Relaxed surfaces of LaMgNi2 (Pnma)

Miller indices refer to the conventional cell with roughly a = 7.7 Å, b = 4.1 Å, c = 10.0 Å. A slab's termination, or an adsorbate's site, needn't be the most stable one. Unless it was free, the lattice is the bulk crystal's, which may come from another functional.

A (001) slab (4 La, 4 Mg and 8 Ni atoms), relaxed in r2SCAN:
16
Lattice="4.0404 0 0 0 7.7228 0 0 0 23.938" pbc="T T F"
Ni 1.01 1.023 8.179
Mg 1.01 3.631 8.305
La 3.03 6.759 8.262
Ni 3.03 1.964 8.839
Ni 1.01 5.783 10.067
Mg 3.03 4.013 10.455
La 1.01 1.168 10.919
Ni 3.03 6.551 11.096
Ni 3.03 2.689 12.842
La 1.01 5.029 13.019
Mg 3.03 0.152 13.483
Ni 1.01 1.921 13.871
Ni 3.03 5.825 15.099
Mg 1.01 7.493 15.633
La 3.03 2.898 15.676
Ni 1.01 4.885 15.759

A (001) slab with O added as an adsorbate (8 La, 8 Mg, 16 Ni and 1 O atoms), relaxed in r2SCAN with the first 16 atoms held:
33
Lattice="-8.0807 0 0 -4.0404 -7.7228 0 0 0 23.938" pbc="T T F"
Ni -11.111 -6.699 6.929
Ni -7.071 -6.699 6.929
La -5.05 -0.964 7.012
La -1.01 -0.964 7.012
Mg -7.071 -4.091 7.055
Mg -3.03 -4.091 7.055
Ni -9.091 -5.759 7.589
Ni -5.05 -5.759 7.589
Ni -7.071 -1.94 8.817
Ni -3.03 -1.94 8.817
Mg -9.091 -3.709 9.205
Mg -5.05 -3.709 9.205
La -11.111 -6.555 9.669
La -7.071 -6.555 9.669
Ni -5.05 -1.172 9.846
Ni -1.01 -1.172 9.846
Ni -9.173 -5.008 11.595
Ni -4.968 -5.008 11.595
La -7.071 -2.649 11.756
La -3.03 -2.67 11.859
Mg -9.059 -7.552 12.223
Mg -5.082 -7.552 12.223
Ni -7.071 -5.73 12.259
Ni -3.03 -5.792 12.658
Ni -5.027 -1.791 13.933
Ni -1.033 -1.791 13.933
Ni -7.071 -2.615 14.414
Mg -7.071 -0.084 14.362
La -8.914 -4.872 14.558
La -5.227 -4.872 14.558
Ni -3.03 -2.638 14.552
Mg -3.03 -0.062 14.58
O -7.071 -5.979 15.326

A (001) slab (8 La, 8 Mg and 16 Ni atoms), relaxed in r2SCAN with the first 16 atoms held:
32
Lattice="-8.0807 0 0 -4.0404 -7.7228 0 0 0 23.938" pbc="T T F"
Ni -11.111 -6.699 6.929
Ni -7.071 -6.699 6.929
La -5.05 -0.964 7.012
La -1.01 -0.964 7.012
Mg -7.071 -4.091 7.055
Mg -3.03 -4.091 7.055
Ni -9.091 -5.759 7.589
Ni -5.05 -5.759 7.589
Ni -7.071 -1.94 8.817
Ni -3.03 -1.94 8.817
Mg -9.091 -3.709 9.205
Mg -5.05 -3.709 9.205
La -11.111 -6.555 9.669
La -7.071 -6.555 9.669
Ni -5.05 -1.172 9.846
Ni -1.01 -1.172 9.846
Ni -9.092 -5.033 11.592
Ni -5.049 -5.033 11.592
La -7.071 -2.699 11.775
La -3.03 -2.695 11.77
Mg -9.092 -7.571 12.233
Mg -5.049 -7.571 12.233
Ni -11.111 -5.798 12.636
Ni -7.071 -5.804 12.619
Ni -5.053 -1.903 13.845
Ni -1.008 -1.903 13.845
La -9.087 -4.832 14.426
La -5.054 -4.832 14.426
Mg -7.071 -0.235 14.374
Mg -3.03 -0.236 14.374
Ni -7.071 -2.844 14.519
Ni -3.03 -2.843 14.5

A (102) slab with O added as an adsorbate (24 La, 24 Mg, 48 Ni and 1 O atoms), relaxed in r2SCAN with the first 48 atoms held:
97
Lattice="8.0807 0 0 0 18.3937 0 0 0 27.5269" pbc="T T F"
La 3.03 18.299 6.832
La 7.071 18.299 6.832
La 3.03 4.238 7.06
La 7.071 4.238 7.06
Mg 3.03 14.695 7.111
Mg 7.071 14.695 7.111
Mg 3.03 9.908 7.359
Mg 7.071 9.908 7.359
Ni 1.01 1.916 7.674
Ni 5.05 1.916 7.674
Ni 1.01 16.43 7.868
Ni 5.05 16.43 7.868
Ni 3.03 7.066 8.058
Ni 7.071 7.066 8.058
Ni 1.01 5.926 8.345
Ni 5.05 5.926 8.345
Ni 3.03 12.344 8.395
Ni 7.071 12.344 8.395
Ni 1.01 11.206 8.539
Ni 5.05 11.206 8.539
Ni 3.03 2.087 8.877
Ni 7.071 2.087 8.877
Mg 1.01 8.506 8.992
Mg 5.05 8.506 8.992
Ni 3.03 16.526 9.008
Ni 7.071 16.526 9.008
Mg 1.01 3.697 9.646
Mg 5.05 3.697 9.646
La 1.01 14.107 9.824
La 5.05 14.107 9.824
La 1.01 0.22 10.171
La 5.05 0.22 10.171
La 3.03 6.254 10.753
La 7.071 6.254 10.753
La 3.03 10.77 10.769
La 7.071 10.77 10.769
Mg 3.03 2.726 11.524
Mg 7.071 2.726 11.524
Ni 1.01 8.404 11.668
Ni 5.05 8.404 11.668
Mg 3.03 16.322 11.669
Mg 7.071 16.322 11.669
Ni 3.03 13.684 12.1
Ni 7.071 13.684 12.1
Ni 1.01 4.358 12.268
Ni 5.05 4.358 12.268
Ni 1.01 12.607 12.414
Ni 5.05 12.607 12.414
Ni 3.03 0.368 12.597
Ni 7.071 0.366 12.601
Ni 3.03 8.63 12.772
Ni 7.071 8.602 12.79
Ni 1.01 17.68 12.911
Ni 5.05 17.68 12.911
Ni 3.03 4.571 13.331
Ni 7.071 4.574 13.338
Mg 1.009 15.046 13.345
Mg 5.052 15.046 13.345
Mg 0.985 10.241 13.535
Mg 5.076 10.241 13.535
La 1.008 2.194 14.233
La 5.052 2.194 14.233
La 1.012 6.722 14.27
La 5.049 6.722 14.27
La 3.03 12.76 14.849
La 7.071 12.765 14.86
La 3.03 17.275 15.179
La 7.071 17.273 15.185
Mg 3.03 9.283 15.429
Mg 7.071 9.232 15.511
Mg 3.03 4.417 15.984
Mg 7.071 4.424 15.991
Ni 1.011 14.915 15.997
Ni 5.05 14.915 15.997
Ni 0.975 10.905 16.19
Ni 5.085 10.905 16.19
Ni 3.03 1.767 16.481
Ni 7.071 1.772 16.481
Ni 3.03 6.952 16.541
Ni 1.009 0.659 16.613
Ni 5.051 0.659 16.613
Ni 7.071 6.911 16.669
Ni 1.016 5.88 16.911
Ni 5.045 5.88 16.911
Ni 3.03 15.003 17.144
Ni 7.071 15.016 17.144
Ni 3.03 11.292 17.188
Ni 7.071 11.186 17.349
Mg 1.01 3.079 17.656
Mg 5.051 3.079 17.656
Mg 1.026 16.738 17.901
Mg 5.035 16.738 17.901
La 1.186 8.701 18.239
La 4.874 8.701 18.239
La 0.989 13.175 18.169
La 5.071 13.175 18.169
O 3.03 8.701 19.307

A (102) slab with O added as an adsorbate (24 La, 24 Mg, 48 Ni and 1 O atoms), relaxed in r2SCAN with the first 48 atoms held:
97
Lattice="8.0807 0 0 0 18.3937 0 0 0 27.5269" pbc="T T F"
La 3.03 18.299 6.832
La 7.071 18.299 6.832
La 3.03 4.238 7.06
La 7.071 4.238 7.06
Mg 3.03 14.695 7.111
Mg 7.071 14.695 7.111
Mg 3.03 9.908 7.359
Mg 7.071 9.908 7.359
Ni 1.01 1.916 7.674
Ni 5.05 1.916 7.674
Ni 1.01 16.43 7.868
Ni 5.05 16.43 7.868
Ni 3.03 7.066 8.058
Ni 7.071 7.066 8.058
Ni 1.01 5.926 8.345
Ni 5.05 5.926 8.345
Ni 3.03 12.344 8.395
Ni 7.071 12.344 8.395
Ni 1.01 11.206 8.539
Ni 5.05 11.206 8.539
Ni 3.03 2.087 8.877
Ni 7.071 2.087 8.877
Mg 1.01 8.506 8.992
Mg 5.05 8.506 8.992
Ni 3.03 16.526 9.008
Ni 7.071 16.526 9.008
Mg 1.01 3.697 9.646
Mg 5.05 3.697 9.646
La 1.01 14.107 9.824
La 5.05 14.107 9.824
La 1.01 0.22 10.171
La 5.05 0.22 10.171
La 3.03 6.254 10.753
La 7.071 6.254 10.753
La 3.03 10.77 10.769
La 7.071 10.77 10.769
Mg 3.03 2.726 11.524
Mg 7.071 2.726 11.524
Ni 1.01 8.404 11.668
Ni 5.05 8.404 11.668
Mg 3.03 16.322 11.669
Mg 7.071 16.322 11.669
Ni 3.03 13.684 12.1
Ni 7.071 13.684 12.1
Ni 1.01 4.358 12.268
Ni 5.05 4.358 12.268
Ni 1.01 12.607 12.414
Ni 5.05 12.607 12.414
Ni 3.03 0.37 12.61
Ni 7.071 0.369 12.606
Ni 7.071 8.611 12.741
Ni 3.03 8.613 12.761
Ni 1.011 17.686 12.912
Ni 5.049 17.686 12.912
Ni 3.03 4.579 13.35
Ni 7.071 4.578 13.347
Mg 1.017 15.042 13.366
Mg 5.043 15.042 13.366
Mg 1.007 10.246 13.506
Mg 5.053 10.246 13.506
La 1.01 2.226 14.25
La 5.051 2.226 14.25
La 1.011 6.724 14.256
La 5.05 6.724 14.256
La 3.03 12.712 14.864
La 7.071 12.766 14.897
La 3.03 17.306 15.183
La 7.071 17.302 15.179
Mg 3.03 9.268 15.392
Mg 7.071 9.271 15.362
Mg 3.03 4.47 16.019
Mg 7.071 4.478 16.017
Ni 1.031 14.889 16.022
Ni 5.029 14.889 16.022
Ni 1.01 10.846 16.147
Ni 5.05 10.846 16.147
Ni 3.03 1.812 16.505
Ni 7.071 1.814 16.496
Ni 1.009 0.709 16.628
Ni 5.051 0.709 16.628
Ni 3.03 7.012 16.668
Ni 7.071 7.048 16.666
Ni 1.006 5.904 16.96
Ni 5.055 5.904 16.96
Ni 7.071 15.149 17.023
Ni 3.03 15.133 17.075
Ni 7.071 11.075 17.299
Ni 3.03 10.919 17.46
Mg 1.008 3.122 17.689
Mg 5.053 3.122 17.689
La 1.011 8.708 17.933
La 5.049 8.708 17.933
Mg 0.992 16.771 17.892
Mg 5.068 16.771 17.892
La 1.082 13.141 18.309
La 4.978 13.141 18.309
O 3.03 12.212 18.861

A (102) slab with O added as an adsorbate (24 La, 24 Mg, 48 Ni and 1 O atoms), relaxed in r2SCAN with the first 48 atoms held:
97
Lattice="8.0807 0 0 0 18.3937 0 0 0 27.5269" pbc="T T F"
La 3.03 18.299 6.832
La 7.071 18.299 6.832
La 3.03 4.238 7.06
La 7.071 4.238 7.06
Mg 3.03 14.695 7.111
Mg 7.071 14.695 7.111
Mg 3.03 9.908 7.359
Mg 7.071 9.908 7.359
Ni 1.01 1.916 7.674
Ni 5.05 1.916 7.674
Ni 1.01 16.43 7.868
Ni 5.05 16.43 7.868
Ni 3.03 7.066 8.058
Ni 7.071 7.066 8.058
Ni 1.01 5.926 8.345
Ni 5.05 5.926 8.345
Ni 3.03 12.344 8.395
Ni 7.071 12.344 8.395
Ni 1.01 11.206 8.539
Ni 5.05 11.206 8.539
Ni 3.03 2.087 8.877
Ni 7.071 2.087 8.877
Mg 1.01 8.506 8.992
Mg 5.05 8.506 8.992
Ni 3.03 16.526 9.008
Ni 7.071 16.526 9.008
Mg 1.01 3.697 9.646
Mg 5.05 3.697 9.646
La 1.01 14.107 9.824
La 5.05 14.107 9.824
La 1.01 0.22 10.171
La 5.05 0.22 10.171
La 3.03 6.254 10.753
La 7.071 6.254 10.753
La 3.03 10.77 10.769
La 7.071 10.77 10.769
Mg 3.03 2.726 11.524
Mg 7.071 2.726 11.524
Ni 1.01 8.404 11.668
Ni 5.05 8.404 11.668
Mg 3.03 16.322 11.669
Mg 7.071 16.322 11.669
Ni 3.03 13.684 12.1
Ni 7.071 13.684 12.1
Ni 1.01 4.358 12.268
Ni 5.05 4.358 12.268
Ni 1.01 12.607 12.414
Ni 5.05 12.607 12.414
Ni 3.03 0.367 12.603
Ni 7.071 0.366 12.604
Ni 3.03 8.62 12.771
Ni 7.071 8.613 12.776
Ni 1.011 17.679 12.917
Ni 5.049 17.679 12.917
Ni 3.03 4.574 13.342
Ni 7.071 4.572 13.341
Mg 1.017 15.042 13.351
Mg 5.044 15.042 13.351
Mg 1.003 10.243 13.518
Mg 5.058 10.243 13.518
La 1.011 2.196 14.24
La 5.05 2.196 14.24
La 1.008 6.729 14.272
La 5.052 6.729 14.272
La 7.071 12.757 14.841
La 3.03 12.735 14.871
La 3.03 17.275 15.191
La 7.071 17.274 15.182
Mg 3.03 9.295 15.42
Mg 7.071 9.265 15.456
Mg 3.03 4.429 16.006
Mg 7.071 4.426 16
Ni 1.022 14.884 16.008
Ni 5.039 14.884 16.008
Ni 1.008 10.928 16.157
Ni 5.052 10.928 16.157
Ni 3.03 1.764 16.482
Ni 7.071 1.772 16.485
Ni 1.007 0.647 16.622
Ni 5.053 0.647 16.622
Ni 7.071 6.939 16.603
Ni 3.03 6.97 16.6
Ni 1.013 5.877 16.938
Ni 5.047 5.877 16.938
Ni 3.03 15.007 17.146
Ni 7.071 14.986 17.103
Ni 7.071 11.119 17.325
Ni 3.03 11.043 17.523
Mg 1.01 3.07 17.666
Mg 5.051 3.07 17.666
Mg 1.004 16.706 17.903
Mg 5.056 16.706 17.903
La 1.12 8.705 18.142
La 4.94 8.705 18.142
La 1.036 13.085 18.137
La 5.024 13.085 18.137
O 3.03 9.546 18.871

A (001) slab with La4Ni2 beyond the crystal's formula (8 La, 4 Mg and 10 Ni atoms), relaxed in r2SCAN:
22
Lattice="4.0404 0 0 0 7.7228 0 0 0 28.3346" pbc="T T F"
La 3.03 0.738 7.498
La 1.01 4.914 8.031
Ni 1.01 2.009 8.632
Ni 3.03 5.823 9.737
Mg 1.01 7.624 10.172
La 3.03 2.748 10.635
Ni 1.01 5.089 10.807
Ni 1.01 1.175 12.557
La 3.03 6.585 12.781
Mg 1.01 3.76 13.126
Ni 3.03 1.968 13.406
Ni 1.01 5.755 14.929
Mg 3.03 3.963 15.209
La 1.01 1.138 15.553
Ni 3.03 6.548 15.777
Ni 3.03 2.634 17.527
La 1.01 4.974 17.699
Mg 3.03 0.099 18.162
Ni 1.01 1.9 18.598
Ni 3.03 5.714 19.703
La 3.03 2.809 20.303
La 1.01 6.985 20.836

A (001) slab with La2 beyond the crystal's formula (6 La, 4 Mg and 8 Ni atoms), relaxed in r2SCAN:
18
Lattice="4.0404 0 0 0 7.7228 0 0 0 27.9154" pbc="T T F"
La 3.03 2.072 8.165
Ni 1.01 1.145 9.703
La 3.03 6.694 10.218
Mg 1.01 3.764 10.36
Ni 3.03 2.039 10.753
Ni 1.01 5.882 12.113
Mg 3.03 4.109 12.486
La 1.01 1.243 12.86
Ni 3.03 6.676 13.1
Ni 3.03 2.814 14.816
La 1.01 5.104 15.056
Mg 3.03 0.248 15.429
Ni 1.01 2.021 15.803
Ni 3.03 5.9 17.163
Mg 1.01 7.625 17.555
La 3.03 2.833 17.697
Ni 1.01 5.007 18.212
La 3.03 5.933 19.751

A (001) slab with La4 beyond the crystal's formula (14 La, 10 Mg and 20 Ni atoms), relaxed in r2SCAN:
44
Lattice="4.0404 0 0 0 15.4456 0 0 0 32.9094" pbc="T T F"
La 1.01 9.506 8.211
Ni 3.03 10.512 9.705
La 1.01 12.585 10.245
La 1.01 5.055 10.362
Mg 3.03 7.862 10.401
Ni 1.01 9.59 10.784
Ni 3.03 5.709 12.066
Ni 3.03 13.43 12.14
Mg 1.01 15.255 12.336
Mg 1.01 7.532 12.555
La 3.03 10.397 12.874
La 3.03 2.655 13.015
Ni 1.01 4.914 13.057
Ni 1.01 12.715 13.092
Ni 1.01 1.193 14.631
Ni 1.01 8.842 14.86
La 3.03 14.315 15.016
La 3.03 6.574 15.136
Mg 1.01 3.73 15.428
Mg 1.01 11.441 15.414
Ni 3.03 1.947 15.679
Ni 3.03 9.655 15.744
Ni 1.01 5.776 17.23
Ni 1.01 13.513 17.165
Mg 3.03 3.993 17.481
Mg 3.03 11.728 17.496
La 1.01 1.149 17.774
La 1.01 8.853 17.894
Ni 3.03 14.326 18.05
Ni 3.03 6.53 18.278
Ni 3.03 10.453 19.817
Ni 3.03 2.809 19.852
La 1.01 5.068 19.894
La 1.01 12.772 20.036
Mg 3.03 0.191 20.354
Mg 3.03 7.913 20.573
Ni 1.01 2.014 20.843
Ni 1.01 9.738 20.77
Ni 3.03 13.579 22.125
La 3.03 2.668 22.547
Mg 1.01 15.306 22.508
La 3.03 10.583 22.664
Ni 1.01 12.657 23.204
La 3.03 13.662 24.699

A (001) slab with La2Mg2 beyond the crystal's formula (6 La, 6 Mg and 8 Ni atoms), relaxed in r2SCAN:
20
Lattice="4.0404 0 0 0 7.7228 0 0 0 28.4949" pbc="T T F"
Mg 1.01 6.945 7.907
La 3.03 2.249 8.309
Ni 1.01 1.213 9.821
Mg 1.01 3.884 10.567
La 3.03 6.772 10.637
Ni 3.03 2.13 10.892
Ni 1.01 5.916 12.502
Mg 3.03 4.139 12.758
La 1.01 1.323 13.12
Ni 3.03 6.68 13.478
Ni 3.03 2.819 15.017
La 1.01 5.184 15.375
Mg 3.03 0.278 15.737
Ni 1.01 2.054 15.993
Ni 3.03 5.991 17.603
Mg 1.01 0.023 17.928
La 3.03 2.911 17.858
Ni 1.01 5.074 18.674
La 3.03 6.111 20.186
Mg 1.01 3.083 20.588

A (001) slab with La4Mg2 beyond the crystal's formula (12 La, 10 Mg and 16 Ni atoms), relaxed in r2SCAN:
38
Lattice="7.7228 0 0 0 8.0807 0 0 0 28.4949" pbc="T T F"
Mg 6.661 3.03 8.019
La 2.146 1.009 8.37
La 2.146 5.052 8.37
Ni 1.045 3.03 9.744
Ni 1.283 7.071 10.072
Mg 3.919 3.03 10.49
La 6.769 0.913 10.611
La 6.769 5.148 10.611
Mg 3.803 7.071 10.692
Ni 2.122 1.105 10.923
Ni 2.122 4.955 10.923
Ni 5.951 3.03 12.433
Ni 5.879 7.071 12.482
Mg 4.14 1.076 12.756
Mg 4.14 4.984 12.756
La 1.305 3.03 13.09
La 1.299 7.071 13.187
Ni 6.688 1.035 13.456
Ni 6.688 5.025 13.456
Ni 2.827 1.035 15.039
Ni 2.827 5.025 15.039
La 5.16 7.071 15.308
La 5.166 3.03 15.405
Mg 0.279 1.076 15.739
Mg 0.279 4.984 15.739
Ni 2.018 7.071 16.013
Ni 2.089 3.03 16.062
Ni 5.984 1.105 17.572
Ni 5.984 4.955 17.572
Mg 7.665 7.071 17.803
La 2.908 0.913 17.884
La 2.908 5.148 17.884
Mg 0.058 3.03 18.005
Ni 5.144 7.071 18.423
Ni 4.906 3.03 18.751
La 6.007 1.009 20.125
La 6.007 5.052 20.125
Mg 2.799 3.03 20.476

A (001) slab with LaMg beyond the crystal's formula (6 La, 6 Mg and 10 Ni atoms), relaxed in r2SCAN:
22
Lattice="4.0404 0 0 0 7.7228 0 0 0 29.0542" pbc="T T F"
Mg 1.01 5.942 8.239
La 3.03 2.335 8.516
Ni 3.03 4.753 9.365
Ni 1.01 1.402 10.274
Mg 1.01 4.106 10.84
La 3.03 7.03 10.838
Ni 3.03 2.466 11.124
Ni 1.01 6.189 12.88
Mg 3.03 4.4 13.005
La 1.01 1.541 13.398
Ni 3.03 6.918 13.794
Ni 3.03 3.057 15.26
La 1.01 5.403 15.656
Mg 3.03 0.539 16.049
Ni 1.01 2.328 16.174
Ni 3.03 6.327 17.93
Mg 1.01 0.245 18.214
La 3.03 3.168 18.216
Ni 1.01 5.264 18.78
Ni 3.03 0.892 19.689
La 3.03 6.196 20.538
Mg 1.01 2.08 20.815

A (001) slab with La3Mg beyond the crystal's formula (12 La, 10 Mg and 18 Ni atoms), relaxed in r2SCAN:
40
Lattice="4.0404 0 0 0 15.4456 0 0 0 28.4949" pbc="T T F"
Mg 1.01 14.813 7.665
La 3.03 2.217 8.279
La 3.03 10.789 8.454
Ni 1.01 12.594 8.816
Ni 1.01 1.119 9.759
Ni 1.01 9.087 10.075
La 3.03 6.843 10.318
Mg 1.01 3.761 10.519
La 3.03 14.255 10.491
Ni 3.03 1.939 10.852
Mg 1.01 11.525 11.039
Ni 3.03 9.795 11.108
Ni 1.01 5.863 12.222
Mg 3.03 4.047 12.612
Ni 1.01 13.583 12.746
Mg 3.03 11.803 13.05
La 1.01 8.903 13.077
La 1.01 1.227 13.156
Ni 3.03 6.618 13.162
Ni 3.03 14.393 13.543
Ni 3.03 2.781 15.045
La 1.01 5.005 15.193
Ni 3.03 10.478 15.234
Mg 3.03 7.856 15.492
La 1.01 12.839 15.579
Mg 3.03 0.251 15.836
Ni 1.01 9.647 15.878
Ni 1.01 2.046 16.129
Ni 3.03 5.839 17.289
Mg 1.01 7.571 17.471
Ni 3.03 13.577 17.719
La 3.03 2.968 18.046
Mg 1.01 15.388 17.991
La 3.03 10.345 18.114
Ni 1.01 5.121 18.306
Ni 1.01 12.727 18.835
Ni 1.01 8.651 19.715
La 3.03 6.801 19.993
La 3.03 13.82 20.284
Mg 1.01 10.911 20.879

A (001) slab with H added as an adsorbate (1 H, 8 La, 8 Mg and 16 Ni atoms), relaxed in r2SCAN with the first 16 atoms held:
33
Lattice="-8.0807 0 0 -4.0404 -7.7228 0 0 0 23.938" pbc="T T F"
Ni -11.111 -6.699 6.929
Ni -7.071 -6.699 6.929
La -5.05 -0.964 7.012
La -1.01 -0.964 7.012
Mg -7.071 -4.091 7.055
Mg -3.03 -4.091 7.055
Ni -9.091 -5.759 7.589
Ni -5.05 -5.759 7.589
Ni -7.071 -1.94 8.817
Ni -3.03 -1.94 8.817
Mg -9.091 -3.709 9.205
Mg -5.05 -3.709 9.205
La -11.111 -6.555 9.669
La -7.071 -6.555 9.669
Ni -5.05 -1.172 9.846
Ni -1.01 -1.172 9.846
Ni -9.094 -5.015 11.603
Ni -5.047 -5.015 11.603
La -7.071 -2.672 11.755
La -3.03 -2.691 11.78
Mg -9.079 -7.561 12.233
Mg -5.063 -7.561 12.233
Ni -11.111 -5.808 12.62
Ni -7.071 -5.791 12.595
Ni -5.012 -1.892 13.857
Ni -1.048 -1.892 13.857
Mg -7.071 -0.215 14.378
Mg -3.03 -0.187 14.39
La -9.125 -4.806 14.462
La -5.017 -4.806 14.462
Ni -7.071 -2.794 14.461
Ni -3.03 -2.804 14.745
H -3.03 -3.924 15.827

A (001) slab with H added as an adsorbate (1 H, 8 La, 8 Mg and 16 Ni atoms), relaxed in r2SCAN with the first 16 atoms held:
33
Lattice="-8.0807 0 0 -4.0404 -7.7228 0 0 0 23.938" pbc="T T F"
Ni -11.111 -6.699 6.929
Ni -7.071 -6.699 6.929
La -5.05 -0.964 7.012
La -1.01 -0.964 7.012
Mg -7.071 -4.091 7.055
Mg -3.03 -4.091 7.055
Ni -9.091 -5.759 7.589
Ni -5.05 -5.759 7.589
Ni -7.071 -1.94 8.817
Ni -3.03 -1.94 8.817
Mg -9.091 -3.709 9.205
Mg -5.05 -3.709 9.205
La -11.111 -6.555 9.669
La -7.071 -6.555 9.669
Ni -5.05 -1.172 9.846
Ni -1.01 -1.172 9.846
Ni -9.149 -5.025 11.573
Ni -4.992 -5.024 11.573
La -7.071 -2.667 11.759
La -3.031 -2.694 11.825
Mg -9.07 -7.569 12.234
Mg -5.07 -7.567 12.235
Ni -7.071 -5.757 12.388
Ni -3.03 -5.79 12.696
Ni -5.04 -1.871 13.887
Ni -1.019 -1.87 13.886
Mg -7.07 -0.196 14.368
La -8.977 -4.897 14.455
La -5.166 -4.896 14.456
Ni -7.07 -2.784 14.464
Ni -3.029 -2.823 14.495
Mg -3.03 -0.179 14.497
H -7.073 -6.269 15.518

A (001) slab with H added as an adsorbate (1 H, 8 La, 8 Mg and 16 Ni atoms), relaxed in r2SCAN with the first 16 atoms held:
33
Lattice="-8.0807 0 0 -4.0404 -7.7228 0 0 0 23.938" pbc="T T F"
Ni -11.111 -6.699 6.929
Ni -7.071 -6.699 6.929
La -5.05 -0.964 7.012
La -1.01 -0.964 7.012
Mg -7.071 -4.091 7.055
Mg -3.03 -4.091 7.055
Ni -9.091 -5.759 7.589
Ni -5.05 -5.759 7.589
Ni -7.071 -1.94 8.817
Ni -3.03 -1.94 8.817
Mg -9.091 -3.709 9.205
Mg -5.05 -3.709 9.205
La -11.111 -6.555 9.669
La -7.071 -6.555 9.669
Ni -5.05 -1.172 9.846
Ni -1.01 -1.172 9.846
Ni -9.091 -5.015 11.588
Ni -5.043 -5.026 11.596
La -7.072 -2.707 11.76
La -3.028 -2.69 11.783
Mg -9.103 -7.559 12.21
Mg -5.044 -7.588 12.257
Ni -7.062 -5.798 12.597
Ni -3.036 -5.794 12.609
Ni -5.114 -1.914 13.785
Ni -1.037 -1.865 14.005
La -5.082 -4.856 14.442
La -9.123 -4.825 14.402
Mg -7.081 -0.215 14.376
Mg -3.097 -0.197 14.35
Ni -7.069 -2.853 14.529
Ni -3.136 -2.757 14.582
H -1.725 -2.604 15.331

A (001) slab with H added as an adsorbate (1 H, 8 La, 8 Mg and 16 Ni atoms), relaxed in r2SCAN with the first 16 atoms held:
33
Lattice="-8.0807 0 0 -4.0404 -7.7228 0 0 0 23.938" pbc="T T F"
Ni -11.111 -6.699 6.929
Ni -7.071 -6.699 6.929
La -5.05 -0.964 7.012
La -1.01 -0.964 7.012
Mg -7.071 -4.091 7.055
Mg -3.03 -4.091 7.055
Ni -9.091 -5.759 7.589
Ni -5.05 -5.759 7.589
Ni -7.071 -1.94 8.817
Ni -3.03 -1.94 8.817
Mg -9.091 -3.709 9.205
Mg -5.05 -3.709 9.205
La -11.111 -6.555 9.669
La -7.071 -6.555 9.669
Ni -5.05 -1.172 9.846
Ni -1.01 -1.172 9.846
Ni -9.091 -5.035 11.581
Ni -5.05 -5.012 11.554
La -7.074 -2.683 11.76
La -3.027 -2.683 11.76
Mg -5.05 -7.565 12.222
Mg -9.091 -7.575 12.269
Ni -7.064 -5.772 12.588
Ni -3.037 -5.772 12.588
Ni -9.091 -1.938 13.851
Ni -5.05 -1.531 14.212
La -9.091 -4.924 14.401
La -5.05 -4.743 14.382
Ni -7.011 -2.799 14.424
Ni -3.09 -2.799 14.424
Mg -7.211 -0.16 14.438
Mg -2.89 -0.16 14.438
H -5.05 -0.042 14.734

A (001) slab with S added as an adsorbate (8 La, 8 Mg, 16 Ni and 1 S atoms), relaxed in r2SCAN with the first 16 atoms held:
33
Lattice="-8.0807 0 0 -4.0404 -7.7228 0 0 0 23.938" pbc="T T F"
Ni -11.111 -6.699 6.929
Ni -7.071 -6.699 6.929
La -5.05 -0.964 7.012
La -1.01 -0.964 7.012
Mg -7.071 -4.091 7.055
Mg -3.03 -4.091 7.055
Ni -9.091 -5.759 7.589
Ni -5.05 -5.759 7.589
Ni -7.071 -1.94 8.817
Ni -3.03 -1.94 8.817
Mg -9.091 -3.709 9.205
Mg -5.05 -3.709 9.205
La -11.111 -6.555 9.669
La -7.071 -6.555 9.669
Ni -5.05 -1.172 9.846
Ni -1.01 -1.172 9.846
Ni -9.159 -5.026 11.589
Ni -4.982 -5.026 11.589
La -7.071 -2.633 11.741
La -3.03 -2.716 11.808
Mg -9.008 -7.549 12.25
Mg -5.133 -7.549 12.25
Ni -7.071 -5.685 12.374
Ni -11.111 -5.833 12.667
Ni -5.023 -1.861 13.856
Ni -1.038 -1.861 13.856
Mg -7.071 -0.171 14.334
Ni -7.071 -2.706 14.383
Ni -3.03 -2.774 14.487
La -8.999 -4.855 14.554
La -5.142 -4.855 14.554
Mg -3.03 -0.222 14.674
S -7.071 -6.105 16.195
